Relaxed structures from a DFT study of Al(NMe2)3 adsorbed on bare Rh(111)

They can include metastable forms and reference structures, such as a clean host or a free molecule. Learned potentials proposed many of the starting structures, and made any amorphous part.

A slab (AlC6H18N3Rh64), relaxed in r2SCAN+rVV10 with the first 32 atoms held:
92
Lattice="10.7142 0 0 -5.3571 9.2788 0 0 0 30" pbc="T T F"
Rh 0 1.546 5
Rh 2.679 1.546 5
Rh 5.357 1.546 5
Rh 8.036 1.546 5
Rh -1.339 3.866 5
Rh 1.339 3.866 5
Rh 4.018 3.866 5
Rh 6.696 3.866 5
Rh -2.679 6.186 5
Rh 0 6.186 5
Rh 2.679 6.186 5
Rh 5.357 6.186 5
Rh -4.018 8.506 5
Rh -1.339 8.506 5
Rh 1.339 8.506 5
Rh 4.018 8.506 5
Rh 1.339 0.773 7.187
Rh 4.018 0.773 7.187
Rh 6.696 0.773 7.187
Rh 9.375 0.773 7.187
Rh 0 3.093 7.187
Rh 2.679 3.093 7.187
Rh 5.357 3.093 7.187
Rh 8.036 3.093 7.187
Rh -1.339 5.413 7.187
Rh 1.339 5.413 7.187
Rh 4.018 5.413 7.187
Rh 6.696 5.413 7.187
Rh -2.679 7.732 7.187
Rh 0 7.732 7.187
Rh 2.679 7.732 7.187
Rh 5.357 7.732 7.187
Rh 0.001 0.01 9.323
Rh 2.674 0.015 9.34
Rh 5.346 0.011 9.322
Rh 8.03 0.003 9.321
Rh -1.333 2.322 9.321
Rh 6.681 2.324 9.322
Rh 0.007 4.636 9.34
Rh 5.342 4.635 9.34
Rh 8.031 4.639 9.326
Rh -1.341 6.963 9.326
Rh 1.34 6.952 9.321
Rh 4.01 6.953 9.324
Rh 6.69 6.963 9.325
Rh 1.35 2.333 9.39
Rh 3.995 2.333 9.392
Rh 2.673 4.623 9.39
Rh -0.035 1.539 11.47
Rh 5.378 1.534 11.474
Rh 8.03 1.542 11.473
Rh -1.376 3.873 11.472
Rh 6.713 3.873 11.472
Rh -2.691 6.193 11.481
Rh -0.024 6.214 11.472
Rh 2.669 6.22 11.47
Rh 5.361 6.207 11.471
Rh -4.035 8.491 11.471
Rh -1.337 8.488 11.473
Rh 1.34 8.513 11.474
Rh 4 8.516 11.477
Rh 2.677 1.47 11.665
Rh 1.251 3.918 11.677
Rh 4.084 3.905 11.665
Al 2.662 3.102 13.572
H 0.559 0.875 13.932
N 2.658 1.231 13.881
H 5.643 2.39 13.946
N 1.044 4.044 13.887
N 4.287 4.03 13.881
H 3.576 6.036 13.947
H 4.75 0.845 13.959
H -0.333 2.422 13.968
H 1.79 6.038 13.953
H -1.052 4.016 14.108
H 6.384 3.972 14.103
H 0.049 5.891 14.102
H 5.314 5.859 14.1
H -3.798 8.722 14.093
H -1.629 8.707 14.11
C 1.481 0.505 14.373
C 3.819 0.489 14.389
C -0.179 3.409 14.393
C 5.502 3.375 14.382
C 1.005 5.425 14.385
C 4.349 5.41 14.381
H 1.417 0.568 15.469
H 3.87 0.554 15.486
H -0.152 3.339 15.49
H 5.474 3.293 15.478
H 1.085 5.442 15.482
H 4.267 5.428 15.478

A slab (AlC6H18N3Rh64), relaxed in r2SCAN+rVV10 with the first 32 atoms held:
92
Lattice="10.7142 0 0 -5.3571 9.2788 0 0 0 30" pbc="T T F"
Rh 0 1.546 5
Rh 2.679 1.546 5
Rh 5.357 1.546 5
Rh 8.036 1.546 5
Rh -1.339 3.866 5
Rh 1.339 3.866 5
Rh 4.018 3.866 5
Rh 6.696 3.866 5
Rh -2.679 6.186 5
Rh 0 6.186 5
Rh 2.679 6.186 5
Rh 5.357 6.186 5
Rh -4.018 8.506 5
Rh -1.339 8.506 5
Rh 1.339 8.506 5
Rh 4.018 8.506 5
Rh 1.339 0.773 7.187
Rh 4.018 0.773 7.187
Rh 6.696 0.773 7.187
Rh 9.375 0.773 7.187
Rh 0 3.093 7.187
Rh 2.679 3.093 7.187
Rh 5.357 3.093 7.187
Rh 8.036 3.093 7.187
Rh -1.339 5.413 7.187
Rh 1.339 5.413 7.187
Rh 4.018 5.413 7.187
Rh 6.696 5.413 7.187
Rh -2.679 7.732 7.187
Rh 0 7.732 7.187
Rh 2.679 7.732 7.187
Rh 5.357 7.732 7.187
Rh 8.024 -0.001 9.332
Rh -1.343 2.33 9.329
Rh 1.336 2.322 9.329
Rh 4.016 2.317 9.33
Rh 6.691 2.322 9.336
Rh -2.673 4.645 9.325
Rh 2.669 4.646 9.331
Rh 5.355 4.644 9.332
Rh -0.007 4.659 9.348
Rh -4.012 6.968 9.325
Rh 4.011 6.962 9.337
Rh -5.353 9.277 9.331
Rh -2.669 9.27 9.348
Rh -1.341 6.965 9.397
Rh 1.315 6.958 9.357
Rh -0.016 9.266 9.357
Rh -0.018 1.549 11.477
Rh 8.035 1.549 11.488
Rh 2.66 1.574 11.475
Rh 5.36 1.574 11.481
Rh -1.362 3.856 11.476
Rh 1.344 3.851 11.477
Rh 4.02 3.874 11.482
Rh 6.689 3.88 11.492
Rh -2.706 6.182 11.512
Rh 2.699 6.189 11.485
Rh 5.358 6.189 11.489
Rh -4.052 8.508 11.482
Rh 1.354 8.522 11.477
Rh 4.009 8.515 11.487
Rh 0.042 6.151 11.664
Rh -1.358 8.569 11.657
Al -1.614 6.803 13.679
N 0.124 5.98 13.797
N -1.463 8.724 13.784
H 2.533 1.071 13.949
H 0.875 3.993 13.923
H -0.907 4.125 13.943
H -3.585 8.734 13.925
H 6.391 5.562 14.013
H 1.545 7.544 13.985
H 0.597 9.188 13.97
H 4.87 1.294 14.105
H 2.22 5.918 14.081
C 2.639 0.024 14.281
C 0.022 4.597 14.281
C 4.989 0.228 14.358
C 1.354 6.541 14.359
C 6.752 5.672 15.042
N -2.628 6.213 15.055
H 2.628 0.002 15.38
H 0.031 4.585 15.38
H 4.99 0.136 15.454
H 6.703 4.677 15.516
H 1.295 6.568 15.456
H 6.036 6.32 15.579
C -2.124 6.373 16.397
H -1.112 6.795 16.392
H -2.074 5.415 16.942
H -2.753 7.048 17.002

A slab (AlC6H18N3Rh64), relaxed in rev-vdW-DF2 with the first 32 atoms held:
92
Lattice="10.7806 0 0 -5.3903 9.3363 0 0 0 30.186" pbc="T T F"
Rh 0 1.556 5.031
Rh 2.696 1.556 5.031
Rh 5.39 1.556 5.031
Rh 8.086 1.556 5.031
Rh -1.347 3.89 5.031
Rh 1.347 3.89 5.031
Rh 4.043 3.89 5.031
Rh 6.737 3.89 5.031
Rh -2.696 6.224 5.031
Rh 0 6.224 5.031
Rh 2.696 6.224 5.031
Rh 5.39 6.224 5.031
Rh -4.043 8.559 5.031
Rh -1.347 8.559 5.031
Rh 1.347 8.559 5.031
Rh 4.043 8.559 5.031
Rh 1.347 0.778 7.232
Rh 4.043 0.778 7.232
Rh 6.737 0.778 7.232
Rh 9.433 0.778 7.232
Rh 0 3.112 7.232
Rh 2.696 3.112 7.232
Rh 5.39 3.112 7.232
Rh 8.086 3.112 7.232
Rh -1.347 5.447 7.232
Rh 1.347 5.447 7.232
Rh 4.043 5.447 7.232
Rh 6.738 5.447 7.232
Rh -2.696 7.78 7.232
Rh 0 7.78 7.232
Rh 2.696 7.78 7.232
Rh 5.39 7.78 7.232
Rh 8.074 -0.001 9.383
Rh -1.353 2.344 9.383
Rh 1.341 2.337 9.383
Rh 4.038 2.333 9.384
Rh 6.734 2.336 9.385
Rh -2.693 4.688 9.407
Rh -0.013 4.691 9.409
Rh 2.685 4.674 9.384
Rh 5.389 4.673 9.384
Rh -4.029 7.003 9.408
Rh 1.322 7.002 9.408
Rh 4.037 7.006 9.383
Rh -5.388 9.335 9.382
Rh -2.689 9.324 9.408
Rh -0.017 9.324 9.408
Rh -1.355 7.006 9.501
Rh -0.017 1.559 11.55
Rh 2.675 1.587 11.54
Rh 5.392 1.584 11.54
Rh -1.354 3.869 11.538
Rh 1.356 3.869 11.541
Rh 6.715 3.874 11.54
Rh 2.718 6.228 11.542
Rh 5.354 6.226 11.54
Rh -4.081 8.58 11.544
Rh 1.363 8.575 11.539
Rh 4.031 8.572 11.55
Rh 8.086 1.556 11.553
Rh 4.037 3.893 11.553
Rh -2.785 6.184 11.729
Rh 0.083 6.178 11.738
Rh -1.361 8.657 11.729
Al -1.356 7.007 13.64
H -2.231 4.06 14.027
H -0.433 4.057 14.031
N -2.982 6.062 13.967
N 0.276 6.074 13.973
H -4.376 7.683 14.023
H 1.633 7.727 14.037
N -1.367 8.888 13.967
H -3.476 9.239 14.029
H 0.734 9.284 14.02
H 2.919 1.341 14.236
H 5.089 1.362 14.244
H 6.801 4.21 14.232
H 2.377 6.138 14.241
H 5.698 6.08 14.247
H 1.309 4.246 14.253
C 2.842 0.264 14.484
C 5.192 0.286 14.484
C 0.326 4.696 14.492
C 7.772 4.681 14.482
C 1.483 6.743 14.49
C 6.58 6.707 14.486
H 2.779 0.164 15.587
H 5.262 0.179 15.585
H 0.198 4.692 15.594
H 7.888 4.676 15.585
H 1.427 6.845 15.593
H 6.638 6.822 15.587

A slab (AlC6H18N3Rh64), relaxed in vdW-DF2 with the first 32 atoms held:
92
Lattice="11.1738 0 0 -5.5869 9.6768 0 0 0 31.287" pbc="T T F"
Rh 0 1.612 5.214
Rh 2.794 1.612 5.214
Rh 5.587 1.612 5.214
Rh 8.381 1.612 5.214
Rh -1.396 4.032 5.214
Rh 1.396 4.032 5.214
Rh 4.19 4.032 5.214
Rh 6.983 4.032 5.214
Rh -2.794 6.451 5.214
Rh 0 6.451 5.214
Rh 2.794 6.451 5.214
Rh 5.587 6.451 5.214
Rh -4.19 8.871 5.214
Rh -1.396 8.871 5.214
Rh 1.396 8.871 5.214
Rh 4.19 8.871 5.214
Rh 1.396 0.806 7.495
Rh 4.19 0.806 7.495
Rh 6.983 0.806 7.495
Rh 9.777 0.806 7.495
Rh 0 3.226 7.495
Rh 2.794 3.226 7.495
Rh 5.587 3.226 7.495
Rh 8.381 3.226 7.495
Rh -1.396 5.645 7.495
Rh 1.396 5.645 7.495
Rh 4.19 5.645 7.495
Rh 6.983 5.645 7.495
Rh -2.794 8.064 7.495
Rh 0 8.064 7.495
Rh 2.794 8.064 7.495
Rh 5.587 8.064 7.495
Rh -1.402 2.431 9.718
Rh 1.39 2.421 9.719
Rh 4.186 2.416 9.719
Rh 6.981 2.421 9.721
Rh 2.782 4.845 9.719
Rh 5.588 4.844 9.719
Rh 4.185 7.263 9.719
Rh -5.582 9.674 9.717
Rh 2.78 9.675 9.718
Rh -2.789 4.866 9.752
Rh -0.015 4.867 9.752
Rh -4.169 7.257 9.752
Rh 1.364 7.256 9.754
Rh -2.782 9.658 9.753
Rh -0.021 9.659 9.751
Rh -1.404 7.261 9.869
Rh -1.405 4.005 11.95
Rh -0.018 1.616 11.968
Rh 2.773 1.646 11.954
Rh 5.59 1.644 11.953
Rh 8.381 1.613 11.973
Rh 1.407 4.008 11.954
Rh 4.185 4.035 11.97
Rh 6.959 4.014 11.954
Rh 2.818 6.454 11.956
Rh 5.546 6.452 11.954
Rh -4.233 8.896 11.956
Rh 1.417 8.889 11.95
Rh 4.178 8.884 11.968
Rh -2.888 6.414 12.203
Rh 0.08 6.403 12.214
Rh -1.408 8.97 12.203
Al -1.407 7.263 14.183
H -2.359 4.306 14.63
H -0.515 4.291 14.608
N -3.049 6.337 14.556
N 0.217 6.307 14.56
H 1.628 7.92 14.642
H -4.43 7.977 14.603
N -1.393 9.148 14.555
H 0.718 9.524 14.598
H -3.496 9.565 14.634
H 3.124 1.274 14.926
H 5.305 1.253 14.907
H 1.203 4.453 14.914
H 7.098 4.508 14.922
H 2.314 6.333 14.93
H 6.027 6.407 14.911
C 3.013 0.2 15.109
C 5.398 0.177 15.089
C 0.226 4.912 15.096
C 8.084 4.948 15.106
C 1.438 6.965 15.115
C 6.913 7.025 15.092
H 2.937 0.039 16.194
H 5.489 0.015 16.173
H 0.041 4.917 16.181
H 8.261 4.96 16.192
H 1.337 7.108 16.201
H 7.009 7.184 16.176
